Relaxed structures from a DFT study of SiF2 adsorbed on Si-terminated Mo3Si(110)

They can include metastable forms and reference structures, such as a clean host or a free molecule. Learned potentials proposed many of the starting structures, and made any amorphous part.

A slab (F2Mo48Si25), relaxed in rev-vdW-DF2 with the first 32 atoms held:
75
Lattice="11.9807 0 0 -3.9936 11.2955 0 0 0 22.5" pbc="T T F"
Si 5.99 0 6
Si 9.984 1.412 6
Si 1.997 2.824 6
Si 5.99 4.236 6
Si -1.997 5.648 6
Si 1.997 7.06 6
Si 5.99 8.472 6
Si -1.997 9.884 6
Mo 0.499 0.706 6.865
Mo 3.494 0.706 6.865
Mo -0.499 3.53 6.865
Mo 8.486 3.53 6.865
Mo 4.493 6.354 6.865
Mo 7.488 6.354 6.865
Mo 0.499 9.178 6.865
Mo 3.494 9.178 6.865
Mo 7.987 0.706 7.729
Mo 5.99 2.118 7.729
Mo 3.994 3.53 7.729
Mo 1.997 4.942 7.729
Mo 0 6.354 7.729
Mo -1.997 7.766 7.729
Mo 7.987 9.178 7.729
Mo 5.99 10.589 7.729
Mo 1.498 2.118 8.594
Mo 10.483 2.118 8.594
Mo 6.489 4.942 8.594
Mo 9.485 4.942 8.594
Mo 2.496 7.766 8.594
Mo 5.491 7.766 8.594
Mo -1.498 10.589 8.594
Mo 1.498 10.589 8.594
Si 0.004 0.013 9.441
Si 3.989 1.396 9.435
Si 7.986 2.823 9.43
Si -0.009 4.221 9.436
Si 4.004 5.655 9.441
Si 7.976 7.046 9.437
Si 0.008 8.482 9.433
Si 3.98 9.874 9.435
Mo 9.415 0.637 10.317
Mo 6.548 0.789 10.345
Mo 5.45 3.441 10.317
Mo 2.561 3.613 10.32
Mo 1.438 6.266 10.316
Mo -1.437 6.439 10.317
Mo -2.558 9.092 10.316
Mo 6.546 9.266 10.319
Mo 1.988 0.7 11.16
Mo -0.002 2.118 11.159
Mo 9.982 3.529 11.16
Mo 7.987 4.94 11.16
Mo 5.991 6.352 11.159
Mo 3.991 7.755 11.16
Mo 1.989 9.162 11.152
Mo -0.012 10.576 11.152
Mo 4.424 2.041 12.066
Mo 0.456 4.878 12.106
Mo 3.544 4.995 12.118
Mo 8.441 7.703 12.107
Mo -0.453 7.83 12.106
Mo 4.443 10.499 12.066
Mo 7.523 10.654 12.118
Mo 7.601 2.277 12.219
Si 6.005 0.021 12.703
Si 9.947 1.348 12.701
Si 2.038 2.884 12.689
Si 5.943 4.179 12.701
Si -1.951 5.712 12.684
Si 1.952 6.986 12.687
Si 6.034 8.53 12.689
Si -2.05 9.817 12.687
Si 7.039 1.478 14.448
F 7.929 0.582 15.455
F 5.902 2.021 15.459

A slab (F2Mo48Si25), relaxed in rev-vdW-DF2 with the first 32 atoms held:
75
Lattice="11.9807 0 0 -3.9936 11.2955 0 0 0 22.5" pbc="T T F"
Si 5.99 0 6
Si 9.984 1.412 6
Si 1.997 2.824 6
Si 5.99 4.236 6
Si -1.997 5.648 6
Si 1.997 7.06 6
Si 5.99 8.472 6
Si -1.997 9.884 6
Mo 0.499 0.706 6.865
Mo 3.494 0.706 6.865
Mo -0.499 3.53 6.865
Mo 8.486 3.53 6.865
Mo 4.493 6.354 6.865
Mo 7.488 6.354 6.865
Mo 0.499 9.178 6.865
Mo 3.494 9.178 6.865
Mo 7.987 0.706 7.729
Mo 5.99 2.118 7.729
Mo 3.994 3.53 7.729
Mo 1.997 4.942 7.729
Mo 0 6.354 7.729
Mo -1.997 7.766 7.729
Mo 7.987 9.178 7.729
Mo 5.99 10.589 7.729
Mo 1.498 2.118 8.594
Mo 10.483 2.118 8.594
Mo 6.489 4.942 8.594
Mo 9.485 4.942 8.594
Mo 2.496 7.766 8.594
Mo 5.491 7.766 8.594
Mo -1.498 10.589 8.594
Mo 1.498 10.589 8.594
Si 0.011 0.012 9.437
Si 3.993 1.395 9.444
Si 7.99 2.829 9.44
Si -0.01 4.222 9.433
Si 4.002 5.661 9.434
Si 7.973 7.052 9.441
Si 0.005 8.483 9.431
Si 3.99 9.877 9.44
Mo 9.438 0.627 10.299
Mo 6.562 0.756 10.346
Mo 5.427 3.445 10.315
Mo 2.558 3.613 10.316
Mo 1.433 6.261 10.318
Mo -1.44 6.44 10.317
Mo -2.559 9.092 10.319
Mo 6.523 9.271 10.32
Mo 1.985 9.156 11.138
Mo 2.003 0.709 11.16
Mo 0.003 2.125 11.16
Mo 9.989 3.534 11.159
Mo 7.988 4.951 11.158
Mo 5.988 6.357 11.165
Mo 3.983 7.754 11.159
Mo -0.007 10.575 11.16
Mo 4.451 2.069 12.115
Mo 7.567 2.228 12.057
Mo 0.451 4.875 12.102
Mo 3.536 5.003 12.108
Mo 8.434 7.711 12.114
Mo -0.457 7.827 12.11
Mo 7.548 10.673 12.077
Mo 4.413 10.467 12.196
Si 5.989 0.066 12.721
Si 9.925 1.324 12.675
Si 2.045 2.888 12.688
Si 5.947 4.175 12.688
Si -1.955 5.718 12.686
Si 1.949 6.999 12.688
Si 6.033 8.543 12.701
Si -2.045 9.823 12.688
Si 3.749 10.615 14.505
F 3.129 9.436 15.409
F 7.925 0.497 15.585

A slab (F2Mo48Si25), relaxed in rev-vdW-DF2 with the first 32 atoms held:
75
Lattice="11.9807 0 0 -3.9936 11.2955 0 0 0 22.5" pbc="T T F"
Si 5.99 0 6
Si 9.984 1.412 6
Si 1.997 2.824 6
Si 5.99 4.236 6
Si -1.997 5.648 6
Si 1.997 7.06 6
Si 5.99 8.472 6
Si -1.997 9.884 6
Mo 0.499 0.706 6.865
Mo 3.494 0.706 6.865
Mo -0.499 3.53 6.865
Mo 8.486 3.53 6.865
Mo 4.493 6.354 6.865
Mo 7.488 6.354 6.865
Mo 0.499 9.178 6.865
Mo 3.494 9.178 6.865
Mo 7.987 0.706 7.729
Mo 5.99 2.118 7.729
Mo 3.994 3.53 7.729
Mo 1.997 4.942 7.729
Mo 0 6.354 7.729
Mo -1.997 7.766 7.729
Mo 7.987 9.178 7.729
Mo 5.99 10.589 7.729
Mo 1.498 2.118 8.594
Mo 10.483 2.118 8.594
Mo 6.489 4.942 8.594
Mo 9.485 4.942 8.594
Mo 2.496 7.766 8.594
Mo 5.491 7.766 8.594
Mo -1.498 10.589 8.594
Mo 1.498 10.589 8.594
Si 0.009 0.012 9.434
Si 3.989 1.406 9.44
Si 7.991 2.828 9.439
Si -0.003 4.22 9.441
Si 4.001 5.662 9.436
Si 7.977 7.045 9.433
Si 0.009 8.48 9.431
Si 3.978 9.877 9.444
Mo 9.426 0.617 10.315
Mo 6.513 0.792 10.346
Mo 5.433 3.459 10.298
Mo 2.572 3.592 10.32
Mo 1.438 6.266 10.319
Mo -1.436 6.436 10.317
Mo -2.562 9.086 10.318
Mo 6.547 9.264 10.316
Mo -0.017 10.571 11.138
Mo 1.989 0.692 11.159
Mo 0.004 2.117 11.165
Mo 9.992 3.534 11.158
Mo 7.989 4.948 11.159
Mo 5.996 6.358 11.16
Mo 3.995 7.772 11.161
Mo 1.986 9.166 11.161
Mo 7.565 2.229 12.058
Mo 0.465 4.875 12.114
Mo 3.553 5.026 12.077
Mo 8.44 7.698 12.102
Mo -0.455 7.825 12.11
Mo 4.46 10.534 12.115
Mo 7.531 10.65 12.108
Mo 4.404 2.002 12.196
Si 6.053 0.022 12.72
Si 9.941 1.351 12.688
Si 2.05 2.887 12.701
Si 5.926 4.15 12.676
Si -1.944 5.711 12.686
Si 1.955 6.994 12.688
Si 6.035 8.538 12.688
Si -2.038 9.818 12.688
Si 4.751 1.415 14.504
F 3.839 0.431 15.394
F 5.79 1.974 15.596

A slab (F2Mo48Si25), relaxed in rev-vdW-DF2 with the first 32 atoms held:
75
Lattice="11.9807 0 0 -3.9936 11.2955 0 0 0 22.5" pbc="T T F"
Si 5.99 0 6
Si 9.984 1.412 6
Si 1.997 2.824 6
Si 5.99 4.236 6
Si -1.997 5.648 6
Si 1.997 7.06 6
Si 5.99 8.472 6
Si -1.997 9.884 6
Mo 0.499 0.706 6.865
Mo 3.494 0.706 6.865
Mo -0.499 3.53 6.865
Mo 8.486 3.53 6.865
Mo 4.493 6.354 6.865
Mo 7.488 6.354 6.865
Mo 0.499 9.178 6.865
Mo 3.494 9.178 6.865
Mo 7.987 0.706 7.729
Mo 5.99 2.118 7.729
Mo 3.994 3.53 7.729
Mo 1.997 4.942 7.729
Mo 0 6.354 7.729
Mo -1.997 7.766 7.729
Mo 7.987 9.178 7.729
Mo 5.99 10.589 7.729
Mo 1.498 2.118 8.594
Mo 10.483 2.118 8.594
Mo 6.489 4.942 8.594
Mo 9.485 4.942 8.594
Mo 2.496 7.766 8.594
Mo 5.491 7.766 8.594
Mo -1.498 10.589 8.594
Mo 1.498 10.589 8.594
Si 0.009 0.009 9.432
Si 3.983 1.402 9.435
Si 7.997 2.834 9.435
Si -0.009 4.226 9.432
Si 3.992 5.647 9.442
Si 7.98 7.043 9.434
Si 0.007 8.488 9.434
Si 3.996 9.884 9.442
Mo 6.545 0.793 10.314
Mo 5.435 3.442 10.314
Mo 1.429 6.284 10.313
Mo -1.437 6.441 10.315
Mo -2.556 9.09 10.315
Mo 6.559 9.247 10.312
Mo 9.444 0.636 10.361
Mo 2.537 3.6 10.361
Mo 1.996 0.683 11.134
Mo 0 2.118 11.142
Mo 9.984 3.553 11.134
Mo 7.984 4.946 11.158
Mo 5.991 6.353 11.155
Mo 3.994 7.766 11.156
Mo 1.997 9.178 11.155
Mo 0.003 10.585 11.158
Mo 4.461 2.048 12.101
Mo 7.52 2.188 12.1
Mo 0.452 4.902 12.086
Mo 3.564 5.048 12.08
Mo 8.443 7.699 12.107
Mo -0.455 7.832 12.107
Mo 4.423 10.483 12.08
Mo 7.535 10.629 12.086
Si 6.038 0.063 12.689
Si 5.943 4.173 12.689
Si -1.955 5.719 12.687
Si 1.952 7.003 12.691
Si 6.036 8.529 12.691
Si -2.038 9.812 12.687
Si 9.882 1.349 12.758
Si 2.099 2.887 12.757
Si 0 2.118 13.752
F 0.443 0.933 14.77
F -0.441 3.303 14.77

A slab (F2Mo48Si25), relaxed in rev-vdW-DF2 with the first 32 atoms held:
75
Lattice="11.9807 0 0 -3.9936 11.2955 0 0 0 22.5" pbc="T T F"
Si 5.99 0 6
Si 9.984 1.412 6
Si 1.997 2.824 6
Si 5.99 4.236 6
Si -1.997 5.648 6
Si 1.997 7.06 6
Si 5.99 8.472 6
Si -1.997 9.884 6
Mo 0.499 0.706 6.865
Mo 3.494 0.706 6.865
Mo -0.499 3.53 6.865
Mo 8.486 3.53 6.865
Mo 4.493 6.354 6.865
Mo 7.488 6.354 6.865
Mo 0.499 9.178 6.865
Mo 3.494 9.178 6.865
Mo 7.987 0.706 7.729
Mo 5.99 2.118 7.729
Mo 3.994 3.53 7.729
Mo 1.997 4.942 7.729
Mo 0 6.354 7.729
Mo -1.997 7.766 7.729
Mo 7.987 9.178 7.729
Mo 5.99 10.589 7.729
Mo 1.498 2.118 8.594
Mo 10.483 2.118 8.594
Mo 6.489 4.942 8.594
Mo 9.485 4.942 8.594
Mo 2.496 7.766 8.594
Mo 5.491 7.766 8.594
Mo -1.498 10.589 8.594
Mo 1.498 10.589 8.594
Si 0.011 0.007 9.441
Si 3.983 1.398 9.437
Si 7.994 2.834 9.433
Si -0.014 4.226 9.435
Si 3.997 5.66 9.441
Si 7.983 7.043 9.436
Si -0.001 8.47 9.43
Si 3.984 9.869 9.437
Mo 9.425 0.618 10.316
Mo 6.55 0.792 10.318
Mo 5.429 3.444 10.316
Mo 2.553 3.618 10.32
Mo 1.428 6.285 10.317
Mo -1.439 6.436 10.345
Mo -2.537 9.089 10.317
Mo 6.554 9.26 10.32
Mo 1.997 0.704 11.16
Mo -0.003 2.107 11.16
Mo 9.975 3.514 11.151
Mo 7.975 4.928 11.152
Mo 5.981 6.347 11.16
Mo 3.991 7.765 11.16
Mo 1.995 9.176 11.16
Mo -0.001 10.587 11.16
Mo 4.447 2.055 12.107
Mo 7.533 2.182 12.106
Mo 0.449 4.85 12.065
Mo 3.529 5.006 12.118
Mo 8.418 7.688 12.067
Mo 4.449 10.526 12.107
Mo 7.538 10.643 12.118
Mo -0.387 7.924 12.221
Si 6.036 0.064 12.684
Si 9.94 1.339 12.687
Si 2.04 2.882 12.69
Si 5.936 4.17 12.687
Si -1.981 5.669 12.702
Si 1.959 6.995 12.701
Si 6.031 8.532 12.689
Si -2.044 9.826 12.702
Si -0.938 7.118 14.448
F -0.04 6.22 15.447
F -2.077 7.647 15.464
